Relaxed crystal structures

YNi2C2 (P4/nmm), relaxed in r2SCAN:
{"group": "P4/nmm", "origin": 2, "cell": {"a": 3.482, "c": 9.75}, "sites": [["Y", "2c", 0.25, 0.25, 0.2629], ["Ni", "2a", 0.75, 0.25, 0], ["Ni", "2c", 0.25, 0.25, 0.5578], ["C", "2c", 0.25, 0.25, 0.7458], ["C", "2c", 0.25, 0.25, 0.8853]]}

YNi2C2 (Pm), relaxed in r2SCAN:
{"group": "Pm", "cell": {"a": 3.749, "b": 3.66, "c": 8.699, "beta": 92.26}, "sites": [["Ni", "1a", 0.028, 0, 0.117], ["Ni", "1b", 0.5006, 0.5, 0.1349], ["C", "1b", -0.0139, 0.5, 0.1971], ["C", "1b", 0.2035, 0.5, 0.3309], ["Y", "1a", 0.687, 0, 0.3941], ["Ni", "1b", 0.205, 0.5, 0.5531], ["C", "1b", 0.7025, 0.5, 0.6169], ["C", "1b", 0.931, 0.5, 0.7416], ["Y", "1a", 0.4559, 0, 0.8212], ["Ni", "1b", -0.0229, 0.5, 0.9489]]}

YNi2C2 (Cmcm), relaxed in r2SCAN:
{"group": "Cmcm", "cell": {"a": 3.501, "b": 18.289, "c": 3.508}, "sites": [["Y", "4c", 0, 0.1805, 0.25], ["Ni", "4c", 0, 0.5496, 0.25], ["Ni", "4c", 0, 0.9509, 0.25], ["C", "4c", 0, 0.3136, 0.25], ["C", "4c", 0, 0.3895, 0.25]]}

YNi2C2 (Pmc21), relaxed in r2SCAN:
{"group": "Pmc2_1", "cell": {"a": 3.851, "b": 8.194, "c": 7.92}, "sites": [["Y", "2a", 0, 0.8831, 0.67], ["Y", "2a", 0, 0.5884, 0.3645], ["Ni", "2a", 0, 0.7315, 0.0248], ["C", "2b", 0.5, 0.7833, 0.0543], ["C", "2b", 0.5, 0.9271, 0.1433], ["Ni", "2b", 0.5, 0.6778, 0.8372], ["Ni", "2b", 0.5, 1.0109, 0.9021], ["Ni", "2b", 0.5, 0.5528, 0.1169], ["C", "2b", 0.5, 0.7717, 0.4711], ["C", "2b", 0.5, 0.6722, 0.6047]]}

YNi2C2 (Pm), relaxed in r2SCAN:
{"group": "Pm", "cell": {"a": 3.716, "b": 3.592, "c": 36.342, "beta": 103.33}, "sites": [["Ni", "1a", 0.083, 0, 0.0283], ["Ni", "1b", 0.5977, 0.5, 0.0353], ["C", "1b", 0.1246, 0.5, 0.0532], ["C", "1b", 0.4061, 0.5, 0.0856], ["Y", "1a", 0.9254, 0, 0.0996], ["Ni", "1b", 0.523, 0.5, 0.1404], ["C", "1b", 1.053, 0.5, 0.1563], ["C", "1b", 0.3418, 0.5, 0.1873], ["Y", "1a", 0.8802, 0, 0.202], ["Ni", "1b", 0.4713, 0.5, 0.242], ["C", "1b", 1.0017, 0.5, 0.258], ["C", "1b", 0.2909, 0.5, 0.2891], ["Y", "1a", 0.8304, 0, 0.3039], ["Ni", "1b", 0.4209, 0.5, 0.3437], ["C", "1b", 0.9512, 0.5, 0.3598], ["C", "1b", 0.2407, 0.5, 0.3908], ["Y", "1a", 0.7803, 0, 0.4057], ["Ni", "1b", 0.371, 0.5, 0.4455], ["C", "1b", 0.9012, 0.5, 0.4615], ["C", "1b", 0.1907, 0.5, 0.4925], ["Y", "1a", 0.7306, 0, 0.5075], ["Ni", "1b", 0.3212, 0.5, 0.5472], ["C", "1b", 0.8513, 0.5, 0.5633], ["C", "1b", 0.1409, 0.5, 0.5942], ["Y", "1a", 0.6809, 0, 0.6093], ["Ni", "1b", 0.2717, 0.5, 0.6489], ["C", "1b", 0.8013, 0.5, 0.6651], ["C", "1b", 0.0913, 0.5, 0.6959], ["Y", "1a", 0.6316, 0, 0.7118], ["Ni", "1b", 0.2224, 0.5, 0.7504], ["C", "1b", 0.7502, 0.5, 0.7664], ["C", "1b", 0.0389, 0.5, 0.797], ["Y", "1a", 0.5968, 0, 0.8173], ["Ni", "1b", 0.1751, 0.5, 0.8484], ["Ni", "1a", 0.2757, 0, 0.8918], ["Ni", "1b", 0.776, 0.5, 0.8916], ["Ni", "1a", 0.8798, 0, 0.9371], ["Ni", "1b", 0.3776, 0.5, 0.9371], ["Ni", "1a", 0.4815, 0, 0.9826], ["Ni", "1b", 0.9797, 0.5, 0.9829]]}

YNi2C2 (Pm), relaxed in r2SCAN:
{"group": "Pm", "cell": {"a": 3.737, "b": 3.641, "c": 31.807, "beta": 101.3}, "sites": [["C", "1b", 0.18, 0.5, 0.0177], ["Ni", "1a", 0.1709, 0, 0.0126], ["Ni", "1b", 0.6716, 0.5, 0.0129], ["Ni", "1b", 0.2706, 0.5, 0.0747], ["Y", "1a", 0.8221, 0, 0.1057], ["Ni", "1b", 0.4165, 0.5, 0.1539], ["C", "1b", 0.9393, 0.5, 0.1706], ["C", "1b", 0.2095, 0.5, 0.2067], ["Y", "1a", 0.7378, 0, 0.2227], ["Ni", "1b", 0.3101, 0.5, 0.2687], ["C", "1b", 0.835, 0.5, 0.2866], ["C", "1b", 0.1116, 0.5, 0.3217], ["Y", "1a", 0.6451, 0, 0.3384], ["Ni", "1b", 0.2203, 0.5, 0.3835], ["C", "1b", 0.7444, 0.5, 0.4015], ["C", "1b", 0.0218, 0.5, 0.4366], ["Y", "1a", 0.5566, 0, 0.4535], ["Ni", "1b", 0.1317, 0.5, 0.4983], ["C", "1b", 0.6551, 0.5, 0.5164], ["C", "1b", 0.9332, 0.5, 0.5514], ["Y", "1a", 0.4683, 0, 0.5685], ["Ni", "1b", 0.0437, 0.5, 0.6132], ["C", "1b", 0.5668, 0.5, 0.6313], ["C", "1b", 0.8453, 0.5, 0.6662], ["Y", "1a", 0.3813, 0, 0.684], ["Ni", "1b", 0.9566, 0.5, 0.7277], ["C", "1b", 0.4769, 0.5, 0.7457], ["C", "1b", 0.7539, 0.5, 0.7803], ["Y", "1a", 0.3088, 0, 0.8028], ["Ni", "1b", 0.8846, 0.5, 0.8385], ["C", "1b", 0.9739, 0.5, 0.897], ["Ni", "1a", 0.9772, 0, 0.8945], ["Ni", "1b", 0.4731, 0.5, 0.8953], ["Ni", "1b", 0.0776, 0.5, 0.9562], ["Ni", "1a", 0.5742, 0, 0.9542]]}

YNi2C2 (Pm), relaxed in r2SCAN:
{"group": "Pm", "cell": {"a": 3.714, "b": 3.593, "c": 54.494, "beta": 103.28}, "sites": [["Ni", "1a", 0.083, 0, 0.0189], ["Ni", "1b", 0.5982, 0.5, 0.0236], ["C", "1b", 0.1248, 0.5, 0.0355], ["C", "1b", 0.4064, 0.5, 0.0571], ["Y", "1a", 0.9261, 0, 0.0665], ["Ni", "1b", 0.5231, 0.5, 0.0937], ["C", "1b", 0.0531, 0.5, 0.1043], ["C", "1b", 0.3417, 0.5, 0.125], ["Y", "1a", 0.8799, 0, 0.1347], ["Ni", "1b", 0.4709, 0.5, 0.1614], ["C", "1b", 0.0012, 0.5, 0.1721], ["C", "1b", 0.2902, 0.5, 0.1928], ["Y", "1a", 0.8295, 0, 0.2027], ["Ni", "1b", 0.4199, 0.5, 0.2293], ["C", "1b", 0.95, 0.5, 0.24], ["C", "1b", 0.2394, 0.5, 0.2606], ["Y", "1a", 0.7789, 0, 0.2706], ["Ni", "1b", 0.3694, 0.5, 0.2971], ["C", "1b", 0.8994, 0.5, 0.3078], ["C", "1b", 0.1889, 0.5, 0.3285], ["Y", "1a", 0.7285, 0, 0.3384], ["Ni", "1b", 0.3189, 0.5, 0.3649], ["C", "1b", 0.849, 0.5, 0.3756], ["C", "1b", 0.1385, 0.5, 0.3963], ["Y", "1a", 0.6781, 0, 0.4063], ["Ni", "1b", 0.2686, 0.5, 0.4328], ["C", "1b", 0.7986, 0.5, 0.4435], ["C", "1b", 0.0882, 0.5, 0.4642], ["Y", "1a", 0.6278, 0, 0.4741], ["Ni", "1b", 0.2183, 0.5, 0.5006], ["C", "1b", 0.7483, 0.5, 0.5113], ["C", "1b", 0.0378, 0.5, 0.532], ["Y", "1a", 0.5775, 0, 0.5419], ["Ni", "1b", 0.168, 0.5, 0.5684], ["C", "1b", 0.6981, 0.5, 0.5791], ["C", "1b", 0.9875, 0.5, 0.5998], ["Y", "1a", 0.5273, 0, 0.6098], ["Ni", "1b", 0.1177, 0.5, 0.6363], ["C", "1b", 0.6477, 0.5, 0.647], ["C", "1b", 0.9372, 0.5, 0.6677], ["Y", "1a", 0.4771, 0, 0.6777], ["Ni", "1b", 0.0677, 0.5, 0.7041], ["C", "1b", 0.5972, 0.5, 0.7149], ["C", "1b", 0.8871, 0.5, 0.7354], ["Y", "1a", 0.4273, 0, 0.7461], ["Ni", "1b", 0.0179, 0.5, 0.7718], ["C", "1b", 0.5458, 0.5, 0.7825], ["C", "1b", 0.8343, 0.5, 0.8029], ["Y", "1a", 0.392, 0, 0.8164], ["Ni", "1b", 0.9705, 0.5, 0.8372], ["Ni", "1a", 0.0733, 0, 0.8661], ["Ni", "1b", 0.5708, 0.5, 0.8659], ["Ni", "1a", 0.6734, 0, 0.8964], ["Ni", "1b", 0.1726, 0.5, 0.8963], ["Ni", "1a", 0.2786, 0, 0.9272], ["Ni", "1b", 0.7742, 0.5, 0.9272], ["Ni", "1a", 0.8849, 0, 0.9581], ["Ni", "1b", 0.3767, 0.5, 0.9582], ["Ni", "1a", 0.483, 0, 0.9885], ["Ni", "1b", 0.984, 0.5, 0.9887]]}

YNiC2 (P4/nmm), relaxed in r2SCAN:
{"group": "P4/nmm", "origin": 2, "cell": {"a": 3.525, "c": 7.419}, "sites": [["Ni", "2a", 0.75, 0.25, 0], ["C", "2c", 0.25, 0.25, 0.1577], ["C", "2c", 0.25, 0.25, 0.3433], ["Y", "2c", 0.25, 0.25, 0.6689]]}

YNi2C2 (Cm), relaxed in r2SCAN:
{"group": "Cm", "cell": {"a": 35.33, "b": 3.601, "c": 3.731, "beta": 94.39}, "sites": [["Y", "2a", 0, 0, 0], ["Y", "2a", 0.1026, 0, 0.3492], ["Y", "2a", 0.2055, 0, 0.7052], ["Y", "2a", 0.3116, 0, 0.0529], ["Ni", "2a", 0.3847, 0, 0.6034], ["Ni", "2a", 0.4358, 0, 0.1379], ["Ni", "2a", 0.5406, 0, 0.5225], ["Ni", "2a", 0.6424, 0, 0.8765], ["Ni", "2a", 0.7441, 0, 0.2294], ["Ni", "2a", 0.8423, 0, 0.5642], ["Ni", "2a", 0.8838, 0, 0.0953], ["Ni", "2a", 0.9289, 0, 0.6295], ["C", "2a", 0.4533, 0, 0.6643], ["C", "2a", 0.4856, 0, 0.4785], ["C", "2a", 0.5566, 0, 0.0406], ["C", "2a", 0.5876, 0, 0.8439], ["C", "2a", 0.6586, 0, 0.3951], ["C", "2a", 0.6894, 0, 0.1976], ["C", "2a", 0.7601, 0, 0.7494], ["C", "2a", 0.7907, 0, 0.5523]]}
